Relaxed surfaces of Ni4SiO7 (P63)

Miller indices refer to the conventional cell with roughly a = 7.6 Å, c = 4.7 Å. A slab's termination, or an adsorbate's site, needn't be the most stable one. Unless it was free, the lattice is the bulk crystal's, which may come from another functional.

A (10-11) slab (48 Ni, 84 O and 12 Si atoms), relaxed in r2SCAN+U with the first 56 atoms held:
144
Lattice="7.6396 0 0 0 16.2243 0 0 0 25.2088" pbc="T T F"
Ni 5.847 0.256 10.509
Ni 2.027 8.368 10.509
O 4.789 1.967 10.562
O 0.97 10.079 10.562
Ni 5.613 3.875 10.818
Ni 1.793 11.987 10.818
O 6.229 5.834 10.872
O 2.41 13.947 10.872
O 0 1.101 11.209
Ni 4.962 7.449 11.161
O 3.82 9.213 11.209
Ni 1.142 15.561 11.161
O 1.013 5.273 11.271
O 4.832 13.385 11.271
Ni 0 6.803 11.624
Ni 3.82 14.915 11.624
O 3.82 4.257 11.847
O 0 12.369 11.847
O 2.807 0.221 11.977
Ni 3.169 2.262 11.963
O 6.627 8.333 11.977
Ni 6.989 10.374 11.963
O 1.41 7.772 12.376
O 5.23 15.884 12.376
Si 0 2.036 12.527
O 6.67 3.361 12.451
Si 3.82 10.148 12.527
O 2.85 11.473 12.451
O 1.459 2.67 12.941
O 4.309 6.744 12.929
O 5.278 10.782 12.941
O 0.489 14.856 12.929
Ni 0.651 4.585 13.192
Si 3.82 5.192 13.165
Ni 4.471 12.698 13.192
Si 0 13.304 13.165
O 7.242 6.341 13.39
O 3.422 14.453 13.39
Ni 3.82 0.049 13.538
Ni 0 8.161 13.538
O 4.218 1.869 13.686
O 0.398 9.981 13.686
O 7.151 1.3 13.913
O 2.361 5.374 13.9
O 3.331 9.412 13.913
O 6.181 13.486 13.9
Ni 2.678 7.511 13.994
Ni 6.498 15.623 13.994
Ni 5.847 2.972 14.337
Ni 2.027 11.084 14.337
O 4.789 4.683 14.39
O 0.97 12.795 14.39
Ni 5.613 6.591 14.647
Ni 1.793 14.704 14.647
O 2.41 0.439 14.701
O 6.229 8.551 14.701
O 6.002 3.551 6.814
O 2.182 11.663 6.814
O 3.946 6.535 7.327
O 0.126 14.648 7.327
O 0.341 2.341 7.449
O 4.16 10.453 7.449
Ni 6.141 1.931 7.547
Ni 4.975 5 7.536
Ni 2.32 10.043 7.547
Ni 1.155 13.113 7.537
Ni 7.596 4.132 7.623
Ni 3.776 12.244 7.623
O 4.105 1.538 7.991
O 0.284 9.65 7.991
O 6.751 5.816 8.055
O 2.931 13.928 8.054
Ni 7.051 7.817 8.333
Ni 3.231 15.929 8.333
O 6.529 0.499 8.584
O 1.383 4.958 8.553
Si 3.853 7.407 8.635
O 2.707 8.61 8.583
O 5.203 13.07 8.553
Si 0.033 15.52 8.635
O 1.442 0.067 9.071
O 4.292 4.044 9.094
O 5.261 8.179 9.071
O 0.473 12.157 9.094
Si 3.859 2.471 9.301
Si 0.039 10.583 9.301
Ni 0.63 1.961 9.408
Ni 4.45 10.074 9.408
O 7.126 3.653 9.56
O 3.306 11.765 9.56
Ni 0.014 5.418 9.673
Ni 3.833 13.53 9.673
O 0.449 7.256 9.875
O 4.269 15.368 9.875
O 2.389 2.62 10.007
O 6.209 10.732 10.006
Ni 2.665 4.803 10.129
O 3.379 6.708 10.057
Ni 6.485 12.915 10.129
O 7.199 14.82 10.057
Ni 1.143 2.028 14.987
Ni 4.963 10.14 14.987
O 0.013 3.833 15.056
O 1.028 8.007 15.071
O 3.832 11.945 15.056
O 4.848 16.119 15.071
Ni 3.814 1.422 15.472
Ni 7.634 9.534 15.472
O 3.823 6.933 15.662
O 0.003 15.045 15.662
Ni 3.148 4.93 15.809
Ni 6.967 13.043 15.809
O 2.706 2.887 15.851
O 6.526 10.999 15.852
O 5.186 2.444 16.128
O 1.367 10.557 16.128
Si 0.03 4.743 16.395
O 6.71 6.117 16.352
Si 3.85 12.856 16.395
O 2.89 14.229 16.352
O 0.546 1.257 16.766
O 1.437 5.447 16.759
O 4.366 9.369 16.767
O 5.257 13.559 16.759
Ni 0.762 7.329 16.923
Ni 4.582 15.441 16.923
Si 3.889 7.81 17.041
Si 0.069 15.922 17.041
O 3.556 0.836 17.203
O 7.376 8.948 17.203
Ni 6.533 2.024 17.362
Ni 2.713 10.136 17.362
Ni 3.741 2.736 17.514
Ni 7.561 10.848 17.514
O 6.189 0.084 17.592
O 6.848 3.971 17.604
O 2.369 8.196 17.592
O 3.028 12.083 17.604
O 3.971 4.55 17.67
Ni 5.517 5.428 17.703
O 0.151 12.662 17.671
Ni 1.697 13.54 17.703
O 4.789 7.019 18.122
O 0.968 15.132 18.122

A (11-20) slab (48 Ni, 84 O and 12 Si atoms), relaxed in r2SCAN+U:
144
Lattice="9.3881 0 0 0 13.2322 0 0 0 25.6735" pbc="T T F"
Ni 0.22 8.461 7.329
Ni 4.915 8.461 7.329
O 1.123 6.834 7.596
O 5.817 6.834 7.596
O 3.476 2.405 7.654
O 8.171 2.405 7.654
O 3.6 5.503 8.031
O 8.294 5.503 8.031
O 1.03 9.955 7.958
O 5.724 9.955 7.958
Ni 4.672 0.845 8.155
Ni 9.366 0.845 8.155
Ni 4.606 3.892 8.523
Ni 9.3 3.892 8.523
O 3.511 7.951 8.549
O 8.205 7.951 8.549
O 0.973 12.537 8.522
O 5.667 12.537 8.522
Si 0.362 11.085 8.945
Si 5.056 11.085 8.945
Ni 0.008 6.548 9.037
Ni 2.36 6.537 8.958
Ni 4.702 6.548 9.037
Ni 7.054 6.537 8.958
Si 2.688 2.222 9.073
Si 7.382 2.222 9.073
O 1.073 2.271 9.054
O 5.768 2.271 9.054
O 3.462 11.028 9.064
O 8.156 11.028 9.064
O 1.192 5.17 9.434
O 5.886 5.17 9.434
O 3.346 0.826 9.634
O 8.04 0.826 9.634
Ni 2.406 9.375 9.585
Ni 7.1 9.375 9.585
O 1.21 7.648 9.972
O 5.904 7.648 9.972
O 3.377 3.341 10.067
O 8.071 3.341 10.067
Ni 2.37 12.392 10.129
Ni 7.064 12.392 10.129
O 3.509 6.242 10.428
O 8.203 6.242 10.428
O 1.107 10.758 10.4
O 5.801 10.758 10.4
Ni 0.002 1.944 10.914
Ni 4.696 1.944 10.914
Ni 2.357 4.713 11.114
Ni 7.051 4.713 11.114
O 3.417 9.076 11.319
O 8.111 9.076 11.319
O 1.175 0.362 11.43
O 5.869 0.362 11.43
Ni 0.028 7.403 11.656
Ni 4.722 7.403 11.656
O 3.539 12.194 11.816
O 8.233 12.194 11.816
O 1.058 3.296 11.931
O 5.752 3.296 11.931
Ni 0.029 10.518 12.093
Ni 4.723 10.518 12.093
O 1.052 5.82 12.378
O 5.746 5.82 12.378
O 3.534 1.408 12.492
O 8.229 1.408 12.492
Ni 2.358 0.002 12.829
Ni 7.052 0.002 12.829
O 1.083 8.817 12.776
Si 2.698 8.811 12.771
O 5.777 8.817 12.776
Si 7.392 8.811 12.771
Ni 0.011 13.228 12.847
Ni 4.705 13.228 12.847
Si 0.357 4.423 12.904
O 3.435 4.415 12.898
Si 5.051 4.423 12.904
O 8.129 4.415 12.898
O 1.188 11.821 13.185
O 5.883 11.821 13.185
O 3.396 7.415 13.297
O 8.09 7.415 13.297
Ni 2.382 2.716 13.578
Ni 7.076 2.716 13.578
O 3.4 9.937 13.742
O 8.094 9.937 13.742
O 1.192 1.037 13.859
O 5.886 1.037 13.859
Ni 2.38 5.826 14.018
Ni 7.074 5.826 14.018
O 3.522 12.869 14.245
O 8.216 12.869 14.245
O 1.075 4.157 14.356
O 5.769 4.157 14.356
Ni 0.004 8.523 14.564
Ni 4.698 8.523 14.564
Ni 2.354 11.29 14.768
Ni 7.048 11.29 14.768
O 1.161 6.992 15.246
O 5.855 6.992 15.246
O 3.452 2.472 15.277
O 8.146 2.472 15.277
Ni 0.019 0.837 15.546
Ni 4.713 0.837 15.546
O 1.033 9.89 15.61
O 5.728 9.89 15.61
O 3.557 5.585 15.702
O 8.251 5.585 15.702
O 1.005 12.409 16.045
O 5.699 12.409 16.045
Ni 0.056 3.858 16.084
Ni 4.75 3.858 16.084
O 3.538 8.061 16.246
O 8.232 8.061 16.246
O 1.113 2.204 16.611
O 5.807 2.204 16.611
Ni 2.356 6.684 16.637
Ni 7.05 6.684 16.637
Si 0.346 11.01 16.604
O 3.426 10.962 16.624
Si 5.04 11.01 16.604
O 8.12 10.962 16.624
Si 2.708 2.148 16.731
Si 7.402 2.148 16.731
Ni 0.013 6.693 16.718
Ni 4.707 6.693 16.718
O 1.163 5.278 17.12
O 5.857 5.278 17.12
O 3.323 0.697 17.154
O 8.017 0.697 17.154
Ni 2.262 9.339 17.155
Ni 6.956 9.339 17.155
Ni 2.331 12.388 17.524
Ni 7.025 12.388 17.524
O 1.253 7.726 17.646
O 5.947 7.726 17.646
O 3.374 3.283 17.714
O 8.068 3.283 17.714
O 1.136 10.826 18.022
O 5.83 10.826 18.022
O 3.469 6.393 18.081
O 8.163 6.393 18.081
Ni 2.559 4.771 18.354
Ni 7.253 4.771 18.354

A (10-11) slab (48 Ni, 84 O and 12 Si atoms), relaxed in r2SCAN+U with the first 58 atoms held:
144
Lattice="7.6396 0 0 0 16.2243 0 0 0 25.9176" pbc="T T F"
Ni 5.613 3.875 10.818
Ni 1.793 11.987 10.818
O 6.229 5.834 10.872
O 2.41 13.947 10.872
O 0 1.101 11.209
Ni 4.962 7.449 11.161
O 3.82 9.213 11.209
Ni 1.142 15.561 11.161
O 1.013 5.273 11.271
O 4.832 13.385 11.271
Ni 0 6.803 11.624
Ni 3.82 14.915 11.624
O 3.82 4.257 11.847
O 0 12.369 11.847
O 2.807 0.221 11.977
Ni 3.169 2.262 11.963
O 6.627 8.333 11.977
Ni 6.989 10.374 11.963
O 1.41 7.772 12.376
O 5.23 15.884 12.376
Si 0 2.036 12.527
O 6.67 3.361 12.451
Si 3.82 10.148 12.527
O 2.85 11.473 12.451
O 1.459 2.67 12.941
O 4.309 6.744 12.929
O 5.278 10.782 12.941
O 0.489 14.856 12.929
Ni 0.651 4.585 13.192
Si 3.82 5.192 13.165
Ni 4.471 12.698 13.192
Si 0 13.304 13.165
O 7.242 6.341 13.39
O 3.422 14.453 13.39
Ni 3.82 0.049 13.538
Ni 0 8.161 13.538
O 4.218 1.869 13.686
O 0.398 9.981 13.686
O 7.151 1.3 13.913
O 2.361 5.374 13.9
O 3.331 9.412 13.913
O 6.181 13.486 13.9
Ni 2.678 7.511 13.994
Ni 6.498 15.623 13.994
Ni 5.847 2.972 14.337
Ni 2.027 11.084 14.337
O 4.789 4.683 14.39
O 0.97 12.795 14.39
Ni 5.613 6.591 14.647
Ni 1.793 14.704 14.647
O 2.41 0.439 14.701
O 6.229 8.551 14.701
Ni 1.142 2.053 14.989
O 0 3.817 15.037
Ni 4.962 10.165 14.989
O 3.82 11.929 15.037
O 1.013 7.989 15.099
O 4.832 16.101 15.099
O 6.157 3.441 6.8
O 2.337 11.553 6.8
Ni 5.678 1.762 7.315
O 4.02 6.549 7.345
Ni 1.858 9.874 7.315
O 0.2 14.661 7.345
Ni 5.078 4.965 7.513
Ni 1.259 13.077 7.513
Ni 0.041 4.095 7.656
Ni 3.861 12.207 7.656
O 3.877 1.495 8.042
O 0.057 9.608 8.043
O 6.738 5.853 8.094
O 2.918 13.965 8.094
Ni 6.979 7.759 8.373
Ni 3.159 15.872 8.373
O 6.682 0.697 8.542
O 2.862 8.809 8.542
O 1.434 4.995 8.564
Si 3.854 7.467 8.615
O 5.254 13.107 8.564
Si 0.034 15.579 8.615
O 1.434 0.126 9.109
O 4.292 4.023 9.064
O 5.254 8.238 9.109
O 0.473 12.135 9.064
Si 3.814 2.478 9.34
Si 7.633 10.59 9.339
Ni 0.614 1.962 9.51
O 7.187 3.612 9.527
Ni 4.433 10.075 9.51
O 3.367 11.724 9.527
Ni 0.036 5.412 9.666
Ni 3.855 13.524 9.666
O 0.459 7.255 9.878
O 4.279 15.367 9.878
O 3.357 6.765 10.033
O 7.176 14.877 10.033
O 2.36 2.665 10.065
Ni 2.677 4.847 10.121
O 6.18 10.777 10.065
Ni 6.497 12.959 10.121
Ni 5.864 0.255 10.515
Ni 2.044 8.367 10.515
O 4.789 1.973 10.562
O 0.969 10.085 10.562
Ni 3.824 1.419 15.465
Ni 0.004 9.531 15.465
O 3.806 6.963 15.69
O 7.626 15.075 15.69
Ni 3.116 4.942 15.764
Ni 6.936 13.054 15.764
O 2.729 2.908 15.869
O 6.549 11.02 15.869
O 5.226 2.407 16.087
O 1.406 10.519 16.087
O 6.696 6.061 16.31
O 2.876 14.173 16.31
Si 0.018 4.706 16.396
Si 3.837 12.819 16.396
O 0.393 1.356 16.744
O 1.443 5.419 16.71
O 4.213 9.468 16.744
O 5.263 13.531 16.71
Ni 0.738 7.327 16.935
Ni 4.558 15.44 16.935
Si 3.885 7.867 17.075
Si 0.065 15.979 17.075
O 3.496 0.899 17.188
O 7.316 9.012 17.188
O 3.923 4.546 17.439
O 0.103 12.658 17.439
Ni 3.8 2.74 17.45
Ni 7.619 10.852 17.45
Ni 6.458 2.008 17.571
O 6.93 3.897 17.634
Ni 2.638 10.121 17.571
O 3.11 12.009 17.634
O 6.191 0.111 17.663
O 2.371 8.223 17.663
Ni 5.513 5.474 17.794
Ni 1.693 13.587 17.794
O 4.816 7.159 18.154
O 0.996 15.271 18.154
O 5.055 2.388 18.707
O 1.235 10.5 18.707

A (11-21) slab (64 Ni, 112 O and 16 Si atoms, net moment 0.2 μB), relaxed in r2SCAN+U with the first 82 atoms held:
192
Lattice="12.1038 0 0 0 13.2322 0 0 0 26.9459" pbc="T T F"
O 11.999 4.133 11.068
O 5.947 10.749 11.068
O 2.999 1.399 11.2
O 9.05 8.015 11.2
Ni 1.423 2.716 11.27
Ni 7.475 9.332 11.27
Ni 10.427 0.794 11.361
O 2.656 4.411 11.434
Ni 4.375 7.411 11.361
O 8.708 11.027 11.434
Ni 10.117 3.9 11.742
Ni 1.113 5.822 11.651
Ni 4.065 10.516 11.742
Ni 7.165 12.438 11.651
O 8.379 0.804 11.797
O 2.327 7.42 11.797
O 5.458 0.355 11.896
O 11.51 6.971 11.896
O 5.068 3.286 12.147
O 11.12 9.902 12.147
Ni 3.658 0 12.249
O 8.076 3.33 12.17
Ni 9.71 6.616 12.249
O 2.024 9.946 12.17
Ni 6.607 4.694 12.337
Ni 0.555 11.31 12.337
Si 3.91 4.411 12.454
O 4.765 5.813 12.52
Si 9.961 11.027 12.454
O 10.817 12.429 12.52
O 7.909 6.261 12.602
O 1.857 12.877 12.602
O 10.529 2.205 12.916
O 4.477 8.821 12.916
O 1.146 2.483 13.249
O 7.197 9.099 13.249
O 10.369 5.217 13.298
O 4.317 11.833 13.298
Ni 8.575 1.922 13.637
Ni 2.523 8.538 13.637
Ni 5.479 0 13.731
O 0.976 5.572 13.686
Ni 11.53 6.616 13.731
O 7.028 12.188 13.686
O 3.929 1.044 13.775
O 9.981 7.66 13.775
Si 11.782 2.205 13.935
Si 5.73 8.821 13.935
O 3.536 4.133 14.03
O 9.588 10.749 14.03
O 6.639 1.399 14.163
Ni 5.064 2.716 14.233
O 0.588 8.015 14.163
Ni 11.116 9.332 14.233
Ni 1.964 0.794 14.324
Ni 8.016 7.411 14.324
O 6.297 4.411 14.397
O 0.245 11.027 14.397
Ni 4.754 5.822 14.614
Ni 10.806 12.438 14.614
Ni 1.654 3.9 14.705
Ni 7.706 10.516 14.705
O 12.02 0.804 14.76
O 5.968 7.42 14.76
O 9.099 0.355 14.859
O 3.047 6.971 14.859
O 8.709 3.286 15.11
O 11.717 3.33 15.132
O 2.657 9.902 15.11
O 5.665 9.946 15.132
Ni 7.299 0 15.212
Ni 1.247 6.616 15.212
Ni 10.248 4.694 15.3
Ni 4.196 11.31 15.3
Si 7.55 4.411 15.417
Si 1.499 11.027 15.417
O 8.406 5.813 15.483
O 2.354 12.429 15.483
O 11.55 6.261 15.565
O 5.498 12.877 15.565
O 2.066 2.205 15.878
O 8.118 8.821 15.878
O 3.177 2.069 7.068
O 9.23 8.687 7.068
O 5.98 2.491 7.38
O 12.034 9.107 7.381
O 8.818 1.221 7.74
Ni 4.062 6.554 7.747
O 2.758 7.835 7.723
Ni 10.128 13.173 7.743
O 5.655 5.478 7.799
O 11.718 12.092 7.798
Ni 1.48 1.847 7.881
Ni 7.532 8.464 7.881
Si 10.541 8.766 7.95
Si 4.488 2.149 7.95
O 11.662 1.4 8.085
O 5.612 8.021 8.089
Ni 6.966 0.963 8.388
Ni 10.092 2.535 8.404
Ni 0.913 7.577 8.389
Ni 4.035 9.143 8.4
O 11.022 4.375 8.532
O 4.97 10.989 8.531
O 4.844 0.763 8.821
Ni 6.237 3.907 8.789
O 10.899 7.379 8.819
Ni 0.188 10.521 8.79
O 1.863 0.193 8.904
Ni 9.737 5.858 8.862
O 7.916 6.808 8.903
Ni 3.687 12.47 8.863
O 1.442 3.342 9.152
O 4.366 3.262 9.22
Ni 6.004 6.574 9.212
O 10.419 9.879 9.22
O 7.496 9.958 9.153
Ni 12.06 13.188 9.213
Si 0.243 4.431 9.471
Ni 3.015 4.686 9.478
O 1.145 5.82 9.472
Si 6.295 11.045 9.47
Ni 9.065 11.301 9.479
O 7.198 12.435 9.471
O 4.218 6.293 9.659
O 10.272 12.907 9.657
O 6.891 2.259 9.962
O 0.838 8.874 9.963
O 9.603 2.509 10.296
O 6.677 5.19 10.327
O 3.55 9.126 10.294
O 0.627 11.807 10.327
Ni 4.933 1.91 10.67
O 9.418 5.542 10.749
Ni 10.985 8.527 10.671
O 3.366 12.158 10.75
O 0.298 1.058 10.759
Ni 7.854 6.592 10.757
O 6.351 7.674 10.759
Ni 1.803 13.209 10.758
Si 8.137 2.21 10.984
Si 2.086 8.826 10.984
O 1.928 5.232 16.218
O 7.98 11.848 16.218
O 4.809 2.428 16.283
O 10.861 9.044 16.283
Ni 0.111 1.865 16.631
O 4.647 5.617 16.557
Ni 6.162 8.481 16.631
O 10.698 12.233 16.557
Ni 9.158 0.001 16.718
Ni 3.106 6.617 16.718
O 7.567 1.037 16.775
O 1.515 7.654 16.775
Si 3.294 2.177 16.964
O 7.161 4.122 17.002
Si 9.345 8.793 16.964
O 1.109 10.738 17.002
Ni 8.751 2.714 17.081
Ni 2.699 9.33 17.081
Ni 5.53 0.642 17.258
O 10.258 1.424 17.258
Ni 11.582 7.258 17.258
O 4.206 8.04 17.258
O 9.887 4.432 17.373
O 3.835 11.048 17.373
Ni 8.31 5.889 17.505
Ni 2.258 12.505 17.505
Ni 5.156 3.988 17.554
Ni 11.208 10.605 17.554
O 3.527 0.734 17.676
O 9.579 7.35 17.676
O 0.612 0.408 17.802
O 6.664 7.024 17.801
O 0.261 3.319 17.966
O 3.234 3.416 18.007
O 6.313 9.935 17.965
O 9.286 10.033 18.007
Ni 1.754 4.694 18.136
Ni 7.805 11.31 18.136
Ni 4.931 6.571 18.299
Ni 10.983 13.187 18.299
Si 11.191 4.371 18.395
O 12.053 5.755 18.411
Si 5.139 10.987 18.395
O 6.001 12.371 18.411
O 3.092 6.197 18.488
O 9.144 12.813 18.488
O 5.446 5.049 19.099
O 11.498 11.665 19.099
O 10.688 3.806 19.838
O 4.636 10.422 19.838

A (11-21) slab (64 Ni, 112 O and 16 Si atoms, net moment 2.3 μB), relaxed in r2SCAN+U with the first 82 atoms held:
192
Lattice="12.1038 0 0 0 13.2322 0 0 0 26.9459" pbc="T T F"
O 11.999 4.133 11.068
O 5.947 10.749 11.068
O 2.999 1.399 11.2
O 9.05 8.015 11.2
Ni 1.423 2.716 11.27
Ni 7.475 9.332 11.27
Ni 10.427 0.794 11.361
O 2.656 4.411 11.434
Ni 4.375 7.411 11.361
O 8.708 11.027 11.434
Ni 10.117 3.9 11.742
Ni 1.113 5.822 11.651
Ni 4.065 10.516 11.742
Ni 7.165 12.438 11.651
O 8.379 0.804 11.797
O 2.327 7.42 11.797
O 5.458 0.355 11.896
O 11.51 6.971 11.896
O 5.068 3.286 12.147
O 11.12 9.902 12.147
Ni 3.658 0 12.249
O 8.076 3.33 12.17
Ni 9.71 6.616 12.249
O 2.024 9.946 12.17
Ni 6.607 4.694 12.337
Ni 0.555 11.31 12.337
Si 3.91 4.411 12.454
O 4.765 5.813 12.52
Si 9.961 11.027 12.454
O 10.817 12.429 12.52
O 7.909 6.261 12.602
O 1.857 12.877 12.602
O 10.529 2.205 12.916
O 4.477 8.821 12.916
O 1.146 2.483 13.249
O 7.197 9.099 13.249
O 10.369 5.217 13.298
O 4.317 11.833 13.298
Ni 8.575 1.922 13.637
Ni 2.523 8.538 13.637
Ni 5.479 0 13.731
O 0.976 5.572 13.686
Ni 11.53 6.616 13.731
O 7.028 12.188 13.686
O 3.929 1.044 13.775
O 9.981 7.66 13.775
Si 11.782 2.205 13.935
Si 5.73 8.821 13.935
O 3.536 4.133 14.03
O 9.588 10.749 14.03
O 6.639 1.399 14.163
Ni 5.064 2.716 14.233
O 0.588 8.015 14.163
Ni 11.116 9.332 14.233
Ni 1.964 0.794 14.324
Ni 8.016 7.411 14.324
O 6.297 4.411 14.397
O 0.245 11.027 14.397
Ni 4.754 5.822 14.614
Ni 10.806 12.438 14.614
Ni 1.654 3.9 14.705
Ni 7.706 10.516 14.705
O 12.02 0.804 14.76
O 5.968 7.42 14.76
O 9.099 0.355 14.859
O 3.047 6.971 14.859
O 8.709 3.286 15.11
O 11.717 3.33 15.132
O 2.657 9.902 15.11
O 5.665 9.946 15.132
Ni 7.299 0 15.212
Ni 1.247 6.616 15.212
Ni 10.248 4.694 15.3
Ni 4.196 11.31 15.3
Si 7.55 4.411 15.417
Si 1.499 11.027 15.417
O 8.406 5.813 15.483
O 2.354 12.429 15.483
O 11.55 6.261 15.565
O 5.498 12.877 15.565
O 2.066 2.205 15.878
O 8.118 8.821 15.878
O 3.164 2.071 7.073
O 9.233 8.69 7.073
O 5.965 2.503 7.374
O 12.041 9.097 7.38
Ni 10.179 0.014 7.653
O 8.798 1.282 7.687
O 2.758 7.837 7.729
O 5.649 5.481 7.8
Ni 4.066 6.564 7.75
O 11.76 12.082 7.797
Ni 1.465 1.838 7.879
Si 4.478 2.152 7.95
Ni 7.534 8.468 7.885
Si 10.545 8.768 7.952
O 11.628 1.382 8.079
O 5.609 8.025 8.09
Ni 6.969 0.984 8.371
Ni 10.063 2.556 8.401
Ni 0.909 7.571 8.393
Ni 4.036 9.152 8.406
O 11.019 4.381 8.532
O 4.973 10.991 8.532
O 4.843 0.766 8.815
Ni 6.233 3.908 8.788
O 10.902 7.38 8.82
Ni 0.205 10.515 8.787
O 1.861 0.194 8.907
Ni 9.736 5.86 8.863
O 7.915 6.811 8.901
Ni 3.686 12.475 8.863
O 1.432 3.337 9.147
O 4.361 3.264 9.221
Ni 6.005 6.576 9.213
O 10.428 9.884 9.218
O 7.501 9.963 9.154
Ni 12.055 13.179 9.219
Si 0.24 4.429 9.471
Ni 3.009 4.683 9.478
O 1.147 5.817 9.467
Si 6.3 11.051 9.471
Ni 9.078 11.313 9.491
O 7.203 12.44 9.463
O 4.216 6.294 9.657
O 10.269 12.929 9.651
O 6.89 2.262 9.96
O 0.842 8.871 9.962
O 9.599 2.515 10.294
O 6.677 5.193 10.326
O 3.551 9.125 10.295
O 0.627 11.808 10.329
Ni 4.933 1.91 10.67
O 9.416 5.543 10.748
Ni 10.986 8.528 10.674
O 3.365 12.158 10.749
O 0.298 1.058 10.759
Ni 7.855 6.593 10.758
O 6.35 7.674 10.758
Ni 1.803 13.211 10.759
Si 8.136 2.21 10.983
Si 2.086 8.826 10.985
O 1.927 5.231 16.217
O 7.979 11.847 16.217
O 4.809 2.428 16.284
O 10.86 9.044 16.284
Ni 0.11 1.867 16.635
O 4.644 5.615 16.555
Ni 6.162 8.484 16.635
O 10.696 12.231 16.555
Ni 9.158 -0.001 16.719
Ni 3.106 6.615 16.719
O 7.566 1.037 16.774
O 1.514 7.653 16.774
Si 3.292 2.177 16.964
O 7.159 4.118 17.001
Si 9.344 8.793 16.964
O 1.108 10.734 17.001
Ni 8.751 2.713 17.082
Ni 2.7 9.329 17.082
Ni 5.53 0.643 17.258
O 10.257 1.421 17.26
Ni 11.582 7.259 17.258
O 4.205 8.038 17.26
O 9.888 4.432 17.374
O 3.836 11.048 17.374
Ni 8.3 5.894 17.508
Ni 2.248 12.51 17.508
Ni 5.158 3.987 17.551
Ni 11.21 10.603 17.551
O 3.528 0.735 17.675
O 9.58 7.351 17.675
O 0.616 0.406 17.814
O 6.669 7.022 17.815
O 0.265 3.323 17.975
O 3.235 3.421 18.004
O 6.317 9.939 17.975
O 9.287 10.037 18.004
Ni 1.754 4.695 18.137
Ni 7.806 11.311 18.137
Ni 4.936 6.567 18.298
Ni 10.988 13.183 18.298
Si 11.191 4.373 18.396
O 12.055 5.758 18.41
Si 5.14 10.989 18.396
O 6.004 12.374 18.41
O 3.089 6.193 18.487
O 9.141 12.809 18.487
O 5.452 5.043 19.096
O 11.503 11.659 19.096
O 10.682 3.81 19.839
O 4.63 10.426 19.839

A (20-21) slab (32 Ni, 56 O and 8 Si atoms), relaxed in r2SCAN+U with the first 39 atoms held:
96
Lattice="7.6396 0 0 3.8198 11.4852 0 0 0 24.6219" pbc="T T F"
Ni 3.169 1.605 10.469
O 7.242 5.927 10.455
O 6.67 2.803 10.563
Si 3.82 4.768 10.625
Ni 2.678 7.231 10.634
Ni 4.962 10.064 10.687
Ni 8.29 4.205 10.853
O 6.229 8.446 10.953
Si 7.64 1.579 11.076
O 6.627 11.171 11.162
O 1.459 2.315 11.255
O 2.361 5.185 11.258
Ni 7.64 9.611 11.339
O 8.652 8.05 11.516
Ni 5.613 6.581 11.556
O 9.05 10.774 11.725
O 4.789 4.697 11.95
O 4.218 1.809 12.224
O 3.82 7.284 12.398
Ni 5.847 3.066 12.47
O 7.151 1.348 12.628
O 4.309 9.989 12.589
Ni 3.82 0.044 12.691
O 7.64 4.095 12.849
Ni 3.169 5.442 13.173
O 7.242 9.764 13.159
O 6.67 6.64 13.267
Si 3.82 8.605 13.329
Ni 10.317 11.068 13.338
Ni 1.142 2.416 13.391
Ni 8.29 8.042 13.557
O 2.41 0.798 13.657
Si 7.64 5.416 13.78
O 2.807 3.523 13.866
Ni 3.82 1.962 14.043
O 9.098 6.152 13.959
O 10.001 9.022 13.962
O 4.832 0.401 14.22
Ni 5.613 10.418 14.26
O 7.44 11.021 7.033
O 4.289 2.304 7.229
O 3.505 5.211 7.256
Ni 2.458 6.667 7.449
O 3.918 7.909 7.481
Ni 7.768 3.305 7.626
O 7.048 1.721 7.731
Si 3.72 0.894 7.843
Ni 2.905 3.524 7.945
O 6.384 4.615 7.947
Ni 6.987 9.421 7.902
O 10.562 10.505 7.888
Ni 5.052 6.182 8.01
Ni 0.564 0.319 8.21
O 6.72 7.371 8.33
O 2.207 1.424 8.41
Si 3.815 9.23 8.382
Ni 7.729 5.722 8.541
O 5.267 10.024 8.581
Ni 5.573 2.612 8.811
O 8.831 4.247 8.772
O 9.095 6.942 9.021
O 4.636 0.814 9.253
O 8.058 9.448 9.531
O 3.854 3.427 9.724
Ni 9.644 10.739 9.745
O 4.327 6.145 9.883
O 3.334 8.998 9.94
Ni 7.643 7.667 9.962
O 7.63 0.244 10.172
O 5.212 3.159 14.38
O 4.792 8.483 14.655
O 4.182 5.697 14.881
Ni 5.83 6.821 15.114
O 3.855 11.067 15.224
O 8.091 2.342 15.284
O 7.178 5.184 15.349
Ni 3.855 3.96 15.411
O 7.625 7.902 15.606
O 3.507 2.14 15.862
Ni 6.423 3.361 15.949
O 6.78 10.526 15.929
Ni 8.913 6.21 15.977
Ni 3.227 9.047 15.956
Si 7.833 9.382 16.13
Ni 4.569 0.438 16.208
Si 7.666 0.944 16.162
O 2.427 4.594 16.475
O 6.163 1.404 16.615
Ni 1.854 2.676 16.73
O 2.653 7.296 16.708
O 9.189 9.946 16.691
O 4.901 4.31 16.862
Ni 3.835 5.915 16.856
O 5.278 7.157 17.144
O 1.104 1.053 17.349
O 5.015 8.406 17.357
